Relaxed structures from a DFT study of a neutral P atom on N's site in H-covered AlN(0001)-2×2 with N adatoms

They can include metastable forms, forms that only their symmetry keeps from distorting, and reference structures, such as a clean host or a free molecule. Many lattices were held, and may come from another functional. Learned potentials proposed many of the starting structures, and made any amorphous part.

A slab (60 Al, 3 B, 9 F, 15 H, 62 N and 1 P atoms), relaxed in r2SCAN+rVV10 with the first 45 atoms held:
150
Lattice="10.7519 0 0 -5.3759 9.3114 0 0 0 27.5" pbc="T T F"
F 0.502 0.077 6
F 2.504 1.078 6
F 7.746 1.948 6
F 5.878 3.181 6
F 7.88 4.182 6
F 2.37 5.052 6
F 0.502 6.285 6
F 2.504 7.286 6
F -3.006 8.156 6
B 1.792 0 6.457
B 7.168 3.104 6.457
B 1.792 6.208 6.457
H 7.168 0 6.987
H -0.896 1.552 6.987
H 4.48 1.552 6.987
H 1.792 3.104 6.987
H -0.896 4.656 6.987
H 4.48 4.656 6.987
H -3.584 6.208 6.987
H -0.896 7.76 6.987
H 4.48 7.76 6.987
N 1.792 0 7.997
N 7.168 0 7.997
N -0.896 1.552 7.997
N 4.48 1.552 7.997
N 1.792 3.104 7.997
N 7.168 3.104 7.997
N -0.896 4.656 7.997
N 4.48 4.656 7.997
N -3.584 6.208 7.997
N 1.792 6.208 7.997
N -0.896 7.76 7.997
N 4.48 7.76 7.997
Al 3.584 0 8.585
Al 8.96 0 8.585
Al 0.896 1.552 8.585
Al 6.272 1.552 8.585
Al -1.792 3.104 8.585
Al 3.584 3.104 8.585
Al 0.896 4.656 8.585
Al 6.272 4.656 8.585
Al -1.792 6.208 8.585
Al 3.584 6.208 8.585
Al -4.48 7.76 8.585
Al 0.896 7.76 8.585
N 3.592 0 10.469
N 8.96 0 10.463
N 6.268 1.544 10.469
N 0.893 1.56 10.476
N -1.784 3.104 10.468
N 3.584 3.104 10.462
N 0.893 4.649 10.468
N 6.266 4.662 10.476
N -1.792 6.207 10.462
N 3.591 6.207 10.469
N 0.893 7.764 10.476
N 6.268 7.753 10.469
Al 7.168 0.002 11.094
Al 4.48 1.552 11.09
Al 9.853 1.554 11.094
Al 1.793 3.109 11.098
Al 7.169 3.1 11.076
Al -0.893 4.654 11.09
Al 4.474 4.657 11.098
Al -3.585 6.21 11.094
Al 1.795 6.202 11.08
Al -0.899 7.76 11.094
Al 4.48 7.756 11.09
Al -3.582 9.308 11.077
N 7.174 0.004 12.975
N 4.478 1.555 12.965
N 9.849 1.552 12.975
N 1.8 3.115 12.98
N 7.17 3.097 12.965
N -0.894 4.657 12.965
N 4.466 4.654 12.981
N -3.581 6.214 12.974
N 1.798 6.196 12.971
N -0.903 7.757 12.975
N 4.478 7.758 12.965
N -3.579 9.306 12.966
Al 3.59 0.01 13.591
Al 0.9 1.555 13.557
Al 6.26 1.551 13.591
Al -1.789 3.116 13.591
Al 3.59 3.092 13.612
Al 0.884 4.657 13.607
Al 6.267 4.654 13.557
Al -1.788 6.195 13.596
Al 3.589 6.218 13.608
Al 0.9 7.752 13.557
Al 6.26 7.763 13.591
Al 3.592 9.301 13.596
N 0.903 1.563 15.415
N 6.259 4.655 15.415
N 0.903 7.747 15.415
N 3.601 0.014 15.477
N 6.251 1.544 15.478
N -1.788 3.126 15.478
N 3.598 3.079 15.508
N 0.868 4.656 15.506
N -1.788 6.184 15.48
N 3.598 6.232 15.506
N 6.251 7.767 15.477
N 3.602 9.296 15.48
Al 1.791 0.018 16.035
Al -0.879 1.56 16.034
Al 7.152 3.113 16.035
Al 7.152 6.197 16.034
Al -0.879 7.751 16.034
Al 1.791 9.292 16.034
Al 1.788 3.096 16.073
Al 4.488 4.655 16.073
Al 1.788 6.214 16.074
Al 4.49 1.534 16.2
Al -0.915 4.655 16.199
Al 4.49 7.776 16.199
N 1.791 0.047 17.874
N -0.855 1.575 17.873
N 1.786 3.094 17.933
N 7.128 3.128 17.874
N 4.491 4.656 17.933
N 1.787 6.217 17.934
N 7.128 6.183 17.873
N -0.855 7.737 17.873
N 1.79 9.264 17.873
N 4.507 1.505 18.286
N -0.95 4.656 18.286
N 4.507 7.806 18.286
Al 0.895 1.55 18.535
Al 6.274 4.656 18.535
Al 0.895 7.761 18.535
Al 8.879 0.18 18.629
Al 6.468 1.531 18.63
Al 8.844 2.944 18.63
Al 3.549 3.163 18.648
Al 0.965 4.655 18.649
Al 3.55 6.148 18.649
Al -1.908 6.368 18.629
Al -4.283 7.78 18.629
Al -1.872 9.131 18.629
N 8.064 1.552 19.814
N -2.688 7.759 19.814
H 0.84 1.455 20.155
H 6.383 4.657 20.155
H 0.84 7.857 20.155
P 2.688 4.654 20.38
H 8.064 1.551 20.828
H -2.687 7.759 20.827
H 2.688 4.646 21.786

A slab (60 Al, 3 B, 9 F, 15 H, 62 N and 1 P atoms), relaxed in r2SCAN+rVV10 with the first 45 atoms held:
150
Lattice="10.7519 0 0 -5.3759 9.3114 0 0 0 27.5" pbc="T T F"
F 0.502 0.077 6
F 2.504 1.078 6
F 7.746 1.948 6
F 5.878 3.181 6
F 7.88 4.182 6
F 2.37 5.052 6
F 0.502 6.285 6
F 2.504 7.286 6
F -3.006 8.156 6
B 1.792 0 6.457
B 7.168 3.104 6.457
B 1.792 6.208 6.457
H 7.168 0 6.987
H -0.896 1.552 6.987
H 4.48 1.552 6.987
H 1.792 3.104 6.987
H -0.896 4.656 6.987
H 4.48 4.656 6.987
H -3.584 6.208 6.987
H -0.896 7.76 6.987
H 4.48 7.76 6.987
N 1.792 0 7.997
N 7.168 0 7.997
N -0.896 1.552 7.997
N 4.48 1.552 7.997
N 1.792 3.104 7.997
N 7.168 3.104 7.997
N -0.896 4.656 7.997
N 4.48 4.656 7.997
N -3.584 6.208 7.997
N 1.792 6.208 7.997
N -0.896 7.76 7.997
N 4.48 7.76 7.997
Al 3.584 0 8.585
Al 8.96 0 8.585
Al 0.896 1.552 8.585
Al 6.272 1.552 8.585
Al -1.792 3.104 8.585
Al 3.584 3.104 8.585
Al 0.896 4.656 8.585
Al 6.272 4.656 8.585
Al -1.792 6.208 8.585
Al 3.584 6.208 8.585
Al -4.48 7.76 8.585
Al 0.896 7.76 8.585
N 3.592 0.001 10.469
N 8.961 0.001 10.463
N 6.268 1.545 10.469
N 0.893 1.558 10.475
N -1.783 3.103 10.469
N 3.585 3.103 10.462
N 0.893 4.65 10.469
N 6.268 4.661 10.476
N -1.793 6.207 10.462
N 3.59 6.208 10.469
N 0.892 7.766 10.475
N 6.269 7.751 10.469
Al 7.169 0.004 11.093
Al -0.897 1.554 11.098
Al 4.481 1.55 11.094
Al 1.793 3.107 11.093
Al 7.171 3.1 11.076
Al -0.895 4.654 11.088
Al 4.476 4.657 11.093
Al -3.585 6.209 11.098
Al 1.793 6.206 11.08
Al -0.9 7.761 11.093
Al 4.481 7.758 11.088
Al -3.582 9.307 11.076
N 7.175 0.008 12.973
N 4.479 1.553 12.972
N 9.855 1.551 12.981
N 1.798 3.113 12.973
N 7.174 3.095 12.963
N -0.896 4.657 12.961
N 4.469 4.655 12.973
N -3.582 6.208 12.981
N 1.793 6.206 12.972
N -0.907 7.758 12.972
N 4.48 7.76 12.961
N -3.579 9.301 12.964
Al 3.585 0.004 13.596
Al 0.91 1.55 13.562
Al 6.268 1.553 13.596
Al -1.787 3.115 13.592
Al 3.587 3.098 13.601
Al 6.267 4.643 13.561
Al 0.884 4.657 13.592
Al -1.785 6.196 13.596
Al 3.589 6.219 13.592
Al 0.891 7.768 13.561
Al 6.26 7.761 13.592
Al 3.591 9.299 13.596
N 0.929 1.551 15.422
N 6.256 4.627 15.421
N 0.88 7.786 15.421
N 3.589 0.008 15.486
N 6.262 1.552 15.486
N -1.774 3.123 15.479
N 3.59 3.094 15.488
N 0.871 4.662 15.479
N -1.784 6.182 15.482
N 3.591 6.232 15.479
N 6.247 7.753 15.479
N 3.603 9.292 15.482
Al -0.857 1.552 16.016
Al 1.773 6.241 16.017
Al 7.149 6.173 16.016
Al 4.481 1.551 16.141
Al 1.789 3.108 16.072
Al 7.174 3.104 16.072
Al 4.478 4.661 16.072
Al -0.898 7.754 16.072
Al -3.587 9.306 16.072
Al 1.798 9.31 16.071
Al -0.895 4.655 16.183
Al 4.48 7.758 16.183
N -0.793 1.552 17.842
N 7.116 6.119 17.842
N 1.74 6.297 17.843
N 1.733 3.149 17.923
N 7.237 3.132 17.923
N 4.471 4.73 17.923
N -0.905 7.685 17.923
N -3.643 9.265 17.923
N 1.861 9.283 17.922
N -0.895 4.655 18.313
N 4.481 7.759 18.313
Al 0.946 1.552 18.531
Al 6.247 4.612 18.531
Al 0.871 7.804 18.531
Al 8.985 0.152 18.625
Al 8.985 2.951 18.626
Al 1.016 4.753 18.626
Al 3.44 6.152 18.626
Al -1.936 6.262 18.625
Al -4.36 7.662 18.627
P 4.48 1.552 18.764
Al 6.755 1.552 18.813
Al 3.343 3.521 18.812
Al -2.033 8.893 18.812
N 8.326 1.552 19.877
N 2.558 4.882 19.877
N -2.818 7.533 19.877
H 0.906 1.554 20.157
H 6.26 4.646 20.157
H 0.887 7.76 20.157
H 8.34 1.552 20.889
H 2.553 4.893 20.889
H -2.823 7.521 20.889

A slab (60 Al, 3 B, 9 F, 15 H, 62 N and 1 P atoms), relaxed in r2SCAN+rVV10 with the first 45 atoms held:
150
Lattice="10.7519 0 0 -5.3759 9.3114 0 0 0 27.5" pbc="T T F"
F 0.502 0.077 6
F 2.504 1.078 6
F 7.746 1.948 6
F 5.878 3.181 6
F 7.88 4.182 6
F 2.37 5.052 6
F 0.502 6.285 6
F 2.504 7.286 6
F -3.006 8.156 6
B 1.792 0 6.457
B 7.168 3.104 6.457
B 1.792 6.208 6.457
H 7.168 0 6.987
H -0.896 1.552 6.987
H 4.48 1.552 6.987
H 1.792 3.104 6.987
H -0.896 4.656 6.987
H 4.48 4.656 6.987
H -3.584 6.208 6.987
H -0.896 7.76 6.987
H 4.48 7.76 6.987
N 1.792 0 7.997
N 7.168 0 7.997
N -0.896 1.552 7.997
N 4.48 1.552 7.997
N 1.792 3.104 7.997
N 7.168 3.104 7.997
N -0.896 4.656 7.997
N 4.48 4.656 7.997
N -3.584 6.208 7.997
N 1.792 6.208 7.997
N -0.896 7.76 7.997
N 4.48 7.76 7.997
Al 3.584 0 8.585
Al 8.96 0 8.585
Al 0.896 1.552 8.585
Al 6.272 1.552 8.585
Al -1.792 3.104 8.585
Al 3.584 3.104 8.585
Al 0.896 4.656 8.585
Al 6.272 4.656 8.585
Al -1.792 6.208 8.585
Al 3.584 6.208 8.585
Al -4.48 7.76 8.585
Al 0.896 7.76 8.585
N 3.593 0 10.468
N 8.959 -0.001 10.461
N 6.269 1.546 10.468
N 0.892 1.558 10.479
N -1.785 3.105 10.468
N 3.584 3.104 10.463
N 0.893 4.649 10.47
N 6.268 4.661 10.477
N -1.792 6.209 10.462
N 3.591 6.207 10.467
N 0.891 7.765 10.477
N 6.268 7.751 10.468
Al 7.166 0.004 11.096
Al 4.483 1.55 11.089
Al 9.848 1.554 11.092
Al 1.793 3.108 11.097
Al 7.171 3.1 11.081
Al -0.896 4.655 11.089
Al 4.477 4.658 11.095
Al -3.583 6.209 11.096
Al 1.795 6.205 11.078
Al -0.9 7.761 11.099
Al 4.48 7.757 11.088
Al -3.58 9.304 11.075
N 7.169 0.008 12.976
N 4.483 1.554 12.963
N 9.839 1.551 12.97
N 1.797 3.11 12.983
N 7.174 3.095 12.973
N -0.897 4.66 12.962
N 4.472 4.656 12.977
N -3.576 6.211 12.975
N 1.797 6.202 12.967
N -0.907 7.76 12.982
N 4.478 7.758 12.96
N -3.575 9.297 12.961
Al 0.89 1.537 13.535
Al 3.591 0.017 13.6
Al 6.26 1.553 13.604
Al -1.783 3.12 13.6
Al 3.598 3.093 13.597
Al 0.881 4.664 13.592
Al 6.274 4.654 13.56
Al -1.786 6.196 13.609
Al 3.589 6.219 13.602
Al 0.896 7.759 13.561
Al 6.259 7.754 13.591
Al 3.586 9.296 13.596
N 0.88 1.523 15.384
N 6.273 4.652 15.418
N 0.894 7.758 15.418
N 3.6 0.04 15.494
N 6.25 1.554 15.498
N -1.766 3.138 15.494
N 3.6 3.083 15.488
N 0.871 4.659 15.485
N -1.779 6.189 15.501
N 3.594 6.224 15.493
N 6.245 7.747 15.474
N 3.588 9.281 15.476
Al 9.859 1.543 16.03
Al 1.771 3.067 15.964
Al 7.173 3.117 16.044
Al -0.887 7.77 16.044
Al -3.592 9.309 16.031
Al 4.493 4.654 16.054
Al 1.784 6.217 16.055
Al 7.158 6.195 16.054
Al 1.787 9.296 16.054
Al 4.486 1.569 16.239
Al -0.884 4.669 16.239
Al 4.481 7.76 16.207
N 9.785 1.504 17.858
N 7.177 3.133 17.883
N 4.559 4.699 17.895
N 7.152 6.166 17.904
N 1.79 6.297 17.895
N -0.875 7.782 17.883
N -3.591 9.226 17.858
N 1.763 9.277 17.905
P 1.696 2.939 18.242
N 4.487 7.77 18.28
N 4.569 1.554 18.413
N -0.938 4.734 18.414
Al 6.312 4.645 18.508
Al 0.867 7.788 18.508
Al 3.53 6.114 18.629
Al 8.828 0.131 18.684
Al 0.625 1.083 18.671
Al 6.494 1.557 18.664
Al 8.88 2.952 18.659
Al -1.899 6.403 18.663
Al -4.301 7.711 18.685
Al -1.883 9.167 18.659
Al 3.763 3.357 18.899
Al 1.026 4.938 18.901
N 8.067 1.557 19.86
N -2.684 7.764 19.86
N 2.847 4.93 19.981
H 0.231 0.404 20.105
H 6.192 4.507 20.141
H 0.805 7.612 20.14
H 8.045 1.555 20.873
H -2.673 7.744 20.873
H 2.936 5.081 20.983

A slab (60 Al, 3 B, 9 F, 15 H, 62 N and 1 P atoms), relaxed in r2SCAN+rVV10 with the first 45 atoms held:
150
Lattice="10.7519 0 0 -5.3759 9.3114 0 0 0 27.5" pbc="T T F"
F 0.502 0.077 6
F 2.504 1.078 6
F 7.746 1.948 6
F 5.878 3.181 6
F 7.88 4.182 6
F 2.37 5.052 6
F 0.502 6.285 6
F 2.504 7.286 6
F -3.006 8.156 6
B 1.792 0 6.457
B 7.168 3.104 6.457
B 1.792 6.208 6.457
H 7.168 0 6.987
H -0.896 1.552 6.987
H 4.48 1.552 6.987
H 1.792 3.104 6.987
H -0.896 4.656 6.987
H 4.48 4.656 6.987
H -3.584 6.208 6.987
H -0.896 7.76 6.987
H 4.48 7.76 6.987
N 1.792 0 7.997
N 7.168 0 7.997
N -0.896 1.552 7.997
N 4.48 1.552 7.997
N 1.792 3.104 7.997
N 7.168 3.104 7.997
N -0.896 4.656 7.997
N 4.48 4.656 7.997
N -3.584 6.208 7.997
N 1.792 6.208 7.997
N -0.896 7.76 7.997
N 4.48 7.76 7.997
Al 3.584 0 8.585
Al 8.96 0 8.585
Al 0.896 1.552 8.585
Al 6.272 1.552 8.585
Al -1.792 3.104 8.585
Al 3.584 3.104 8.585
Al 0.896 4.656 8.585
Al 6.272 4.656 8.585
Al -1.792 6.208 8.585
Al 3.584 6.208 8.585
Al -4.48 7.76 8.585
Al 0.896 7.76 8.585
N 8.96 0 10.467
N 0.884 1.549 10.47
N 6.281 1.543 10.461
N -1.786 3.104 10.474
N 3.584 3.104 10.472
N 0.885 4.659 10.462
N 6.28 4.664 10.47
N -1.792 6.208 10.466
N 3.587 6.22 10.462
N 0.893 7.764 10.483
N 6.269 7.754 10.474
N -1.789 9.299 10.461
Al 7.171 -0.001 11.105
Al 4.496 1.523 11.054
Al 9.848 1.554 11.104
Al 1.762 3.108 11.063
Al 7.169 3.1 11.089
Al -0.9 4.655 11.098
Al 4.491 4.684 11.063
Al -3.581 6.216 11.105
Al 1.795 6.202 11.091
Al -0.897 7.757 11.105
Al 4.483 7.762 11.098
Al -3.581 9.309 11.09
N 4.502 1.514 12.908
N 1.754 3.113 12.924
N 4.491 4.694 12.924
N 1.804 0.005 12.989
N 9.838 1.555 12.988
N 7.158 3.095 12.989
N -0.905 4.654 12.976
N -3.577 6.225 12.988
N 1.804 6.187 12.993
N -0.898 7.752 12.988
N 4.486 7.767 12.976
N 1.8 9.309 12.989
Al 3.589 3.096 13.344
Al 3.604 0.01 13.62
Al 6.254 1.54 13.62
Al 0.89 1.56 13.578
Al -1.8 3.116 13.618
Al 0.874 4.648 13.621
Al 6.269 4.665 13.578
Al -1.786 6.196 13.612
Al 3.602 6.223 13.621
Al 0.902 7.748 13.578
Al -4.487 7.772 13.618
Al 3.591 9.301 13.612
N 0.82 1.527 15.442
N 6.332 4.709 15.442
N 0.911 7.734 15.442
N 6.305 1.493 15.518
N -1.806 3.128 15.517
N 0.791 4.679 15.528
N -1.779 6.184 15.502
N 3.616 6.31 15.528
N -4.493 7.784 15.518
N -1.757 9.253 15.518
N 3.598 9.289 15.502
P 3.609 3.06 15.559
Al 1.804 0.035 16.078
Al 9.813 1.544 16.072
Al 7.132 3.111 16.078
Al -3.555 6.24 16.072
Al 1.798 6.197 16.083
Al -0.864 7.707 16.071
Al 1.822 9.257 16.071
Al 1.513 3.088 16.194
Al -0.956 4.669 16.248
Al 4.634 4.889 16.193
Al 4.499 7.818 16.248
Al 4.627 1.297 16.404
N 1.791 0.043 17.929
N -0.882 1.557 17.915
N 7.132 3.127 17.928
N 1.78 6.227 17.93
N 7.156 6.198 17.916
N -0.857 7.756 17.924
N 1.776 9.276 17.923
N 1.689 3.065 18.032
N 4.565 4.726 18.032
N -0.923 4.667 18.388
N 4.484 7.789 18.388
N 4.509 1.501 18.453
Al 0.854 1.511 18.611
Al 3.484 3.278 18.64
Al 6.329 4.671 18.61
Al 0.9 7.753 18.552
Al 8.865 0.168 18.695
Al 6.475 1.543 18.729
Al 8.854 2.947 18.685
Al 1.059 4.677 18.744
Al 3.483 6.078 18.743
Al -1.89 6.373 18.695
Al -4.291 7.773 18.684
Al -1.885 9.13 18.729
N 8.071 1.551 19.885
N 2.674 4.681 19.898
N -2.69 7.753 19.885
H 0.779 1.374 20.232
H 6.484 4.676 20.231
H 0.905 7.741 20.184
H 8.084 1.555 20.899
H 2.704 4.631 20.911
H -2.7 7.744 20.899

A slab (60 Al, 3 B, 9 F, 15 H, 62 N and 1 P atoms), relaxed in r2SCAN+rVV10 with the first 45 atoms held:
150
Lattice="10.7519 0 0 -5.3759 9.3114 0 0 0 27.5" pbc="T T F"
F 0.502 0.077 6
F 2.504 1.078 6
F 7.746 1.948 6
F 5.878 3.181 6
F 7.88 4.182 6
F 2.37 5.052 6
F 0.502 6.285 6
F 2.504 7.286 6
F -3.006 8.156 6
B 1.792 0 6.457
B 7.168 3.104 6.457
B 1.792 6.208 6.457
H 7.168 0 6.987
H -0.896 1.552 6.987
H 4.48 1.552 6.987
H 1.792 3.104 6.987
H -0.896 4.656 6.987
H 4.48 4.656 6.987
H -3.584 6.208 6.987
H -0.896 7.76 6.987
H 4.48 7.76 6.987
N 1.792 0 7.997
N 7.168 0 7.997
N -0.896 1.552 7.997
N 4.48 1.552 7.997
N 1.792 3.104 7.997
N 7.168 3.104 7.997
N -0.896 4.656 7.997
N 4.48 4.656 7.997
N -3.584 6.208 7.997
N 1.792 6.208 7.997
N -0.896 7.76 7.997
N 4.48 7.76 7.997
Al 3.584 0 8.585
Al 8.96 0 8.585
Al 0.896 1.552 8.585
Al 6.272 1.552 8.585
Al -1.792 3.104 8.585
Al 3.584 3.104 8.585
Al 0.896 4.656 8.585
Al 6.272 4.656 8.585
Al -1.792 6.208 8.585
Al 3.584 6.208 8.585
Al -4.48 7.76 8.585
Al 0.896 7.76 8.585
N 6.269 1.545 10.476
N 0.892 1.558 10.491
N -1.794 3.117 10.459
N 3.6 3.106 10.453
N 0.886 4.664 10.459
N 6.268 4.661 10.482
N -1.792 6.208 10.469
N 3.592 6.207 10.476
N 6.262 7.737 10.458
N 0.893 7.765 10.483
N -1.767 9.309 10.459
N 3.575 9.298 10.453
Al -3.562 9.273 11.029
Al 7.164 0.002 11.108
Al 4.481 1.55 11.103
Al 9.812 1.553 11.051
Al 1.813 3.142 11.051
Al 7.165 3.101 11.09
Al -0.895 4.654 11.102
Al 4.48 4.661 11.108
Al -3.582 6.206 11.108
Al 1.796 6.209 11.09
Al -0.896 7.756 11.108
Al 4.481 7.757 11.103
N 9.793 1.55 12.905
N 1.825 3.157 12.904
N -3.552 9.256 12.892
N 7.166 0.008 12.994
N 4.467 1.552 12.988
N 7.164 3.093 12.984
N -0.889 4.644 12.988
N 4.474 4.662 12.994
N -3.572 6.208 12.993
N 1.803 6.206 12.985
N -0.902 7.749 12.994
N 4.487 7.771 12.988
Al 0.898 1.549 13.241
Al 3.581 0.001 13.618
Al 8.963 -0.001 13.624
Al 6.25 1.552 13.622
Al -1.791 3.103 13.619
Al 3.583 3.101 13.623
Al 0.897 4.654 13.619
Al 6.273 4.653 13.577
Al -1.78 6.186 13.626
Al 3.595 6.227 13.622
Al -4.479 7.762 13.619
Al 0.898 7.757 13.577
P 0.898 1.549 15.415
N 6.273 4.653 15.437
N 0.897 7.757 15.437
N 6.227 1.55 15.525
N 3.658 3.132 15.528
N 8.897 3.15 15.526
N 0.887 4.733 15.525
N -1.768 6.166 15.527
N 3.607 6.245 15.525
N 6.263 7.679 15.526
N -1.718 9.279 15.525
N 3.522 9.261 15.528
Al 7.11 3.123 16.09
Al 4.529 4.693 16.088
Al 7.179 6.144 16.089
Al 1.803 6.267 16.089
Al -0.847 7.718 16.089
Al 1.734 9.288 16.089
Al 4.46 1.55 16.246
Al 9.611 1.55 16.192
Al 1.916 3.316 16.192
Al -0.885 4.636 16.246
Al 4.491 7.775 16.246
Al -3.46 9.095 16.194
N 7.137 3.128 17.94
N 4.519 4.667 17.939
N 1.785 6.246 17.94
N 7.161 6.165 17.939
N -0.857 7.744 17.939
N 1.761 9.283 17.94
N 9.841 1.55 18.009
N 1.8 3.115 18.008
N -3.576 9.296 18.01
N 4.471 1.55 18.418
N -0.891 4.646 18.417
N 4.485 7.765 18.418
Al 0.896 1.55 18.528
Al 6.272 4.653 18.574
Al 0.896 7.757 18.574
Al 6.436 1.549 18.708
Al 3.503 6.063 18.707
Al -1.873 6.347 18.707
Al 8.837 0.152 18.754
Al 8.838 2.947 18.755
Al 3.512 3.285 18.754
Al 1.092 4.683 18.754
Al -4.284 7.727 18.755
Al -1.864 9.125 18.755
N 8.003 1.549 19.926
N 2.72 4.706 19.925
N -2.656 7.703 19.926
H 0.895 1.55 20.169
H 6.272 4.654 20.206
H 0.897 7.758 20.206
H 7.969 1.549 20.939
H 2.738 4.737 20.938
H -2.638 7.672 20.939

A slab (60 Al, 3 B, 9 F, 15 H, 62 N and 1 P atoms), relaxed in r2SCAN+rVV10 with the first 45 atoms held:
150
Lattice="10.7519 0 0 -5.3759 9.3114 0 0 0 27.5" pbc="T T F"
F 0.502 0.077 6
F 2.504 1.078 6
F 7.746 1.948 6
F 5.878 3.181 6
F 7.88 4.182 6
F 2.37 5.052 6
F 0.502 6.285 6
F 2.504 7.286 6
F -3.006 8.156 6
B 1.792 0 6.457
B 7.168 3.104 6.457
B 1.792 6.208 6.457
H 7.168 0 6.987
H -0.896 1.552 6.987
H 4.48 1.552 6.987
H 1.792 3.104 6.987
H -0.896 4.656 6.987
H 4.48 4.656 6.987
H -3.584 6.208 6.987
H -0.896 7.76 6.987
H 4.48 7.76 6.987
N 1.792 0 7.997
N 7.168 0 7.997
N -0.896 1.552 7.997
N 4.48 1.552 7.997
N 1.792 3.104 7.997
N 7.168 3.104 7.997
N -0.896 4.656 7.997
N 4.48 4.656 7.997
N -3.584 6.208 7.997
N 1.792 6.208 7.997
N -0.896 7.76 7.997
N 4.48 7.76 7.997
Al 3.584 0 8.585
Al 8.96 0 8.585
Al 0.896 1.552 8.585
Al 6.272 1.552 8.585
Al -1.792 3.104 8.585
Al 3.584 3.104 8.585
Al 0.896 4.656 8.585
Al 6.272 4.656 8.585
Al -1.792 6.208 8.585
Al 3.584 6.208 8.585
Al -4.48 7.76 8.585
Al 0.896 7.76 8.585
N 6.308 1.543 10.433
N 3.565 3.137 10.427
N -1.803 9.276 10.433
N 8.969 0.002 10.471
N 0.904 1.558 10.497
N -1.775 3.1 10.477
N 0.891 4.657 10.477
N 6.263 4.651 10.497
N -1.798 6.201 10.471
N 3.586 6.213 10.477
N 6.267 7.743 10.478
N 0.887 7.775 10.497
Al 4.481 1.55 10.863
Al 7.18 0.006 11.119
Al -0.89 1.553 11.117
Al 1.791 3.118 11.119
Al 7.182 3.096 11.1
Al -0.894 4.654 11.1
Al 4.469 4.664 11.119
Al 1.79 6.211 11.099
Al 7.164 6.203 11.117
Al -0.907 7.753 11.119
Al 4.482 7.758 11.101
Al -3.583 9.296 11.101
N -0.883 1.551 13.013
P 4.479 1.554 13.034
N 7.254 3.125 13.003
N 1.732 3.167 13.013
N -0.896 4.657 12.982
N 4.456 4.74 13.013
N 1.786 6.219 13.003
N 7.163 6.196 13.012
N -0.92 7.674 13.013
N 4.48 7.761 12.982
N -3.644 9.248 13.003
N 1.879 9.29 13.013
Al 0.919 1.551 13.602
Al -1.731 3.127 13.639
Al 6.262 4.635 13.602
Al 0.847 4.699 13.638
Al -1.802 6.143 13.643
Al 3.572 6.273 13.638
Al 6.223 7.719 13.639
Al 0.887 7.777 13.602
Al 3.646 9.289 13.643
Al 6.536 1.554 13.741
Al 3.452 3.333 13.747
Al -1.925 9.084 13.741
N 0.905 1.551 15.468
N -1.766 3.129 15.541
N 6.269 4.648 15.467
N 0.862 4.666 15.541
N -1.782 6.173 15.544
N 3.593 6.243 15.541
N 0.893 7.766 15.468
N 6.239 7.75 15.541
N 3.611 9.286 15.544
N 6.311 1.552 15.61
N 3.565 3.137 15.614
N -1.811 9.278 15.61
Al 1.759 0.005 16.137
Al -0.877 1.552 16.101
Al 1.758 3.099 16.137
Al 7.182 3.136 16.137
Al 4.503 4.684 16.136
Al 1.784 6.224 16.102
Al 7.159 6.192 16.101
Al -0.874 7.732 16.137
Al 1.806 9.279 16.137
Al 4.481 1.552 16.211
Al -0.895 4.655 16.282
Al 4.481 7.759 16.282
N -0.867 1.552 17.945
N 1.779 6.231 17.945
N 7.155 6.184 17.945
N 1.757 0.034 17.974
N 1.757 3.07 17.974
N 7.158 3.152 17.974
N 4.529 4.67 17.974
N -0.848 7.746 17.974
N 1.782 9.263 17.974
N 4.481 1.552 18.389
N -0.895 4.656 18.407
N 4.481 7.759 18.407
Al 0.879 1.552 18.605
Al 6.282 4.671 18.605
Al 0.906 7.744 18.605
Al 8.871 0.162 18.724
Al 6.459 1.552 18.7
Al 8.871 2.942 18.725
Al 3.493 3.264 18.699
Al 1.083 4.659 18.725
Al 3.49 6.048 18.725
Al -1.887 6.367 18.724
Al -4.294 7.756 18.725
Al -1.883 9.151 18.7
N 8.07 1.552 19.902
N 2.688 4.659 19.902
N -2.689 7.756 19.902
H 0.844 1.552 20.234
H 6.299 4.702 20.234
H 0.923 7.715 20.234
H 8.06 1.551 20.916
H 2.694 4.65 20.916
H -2.683 7.763 20.916
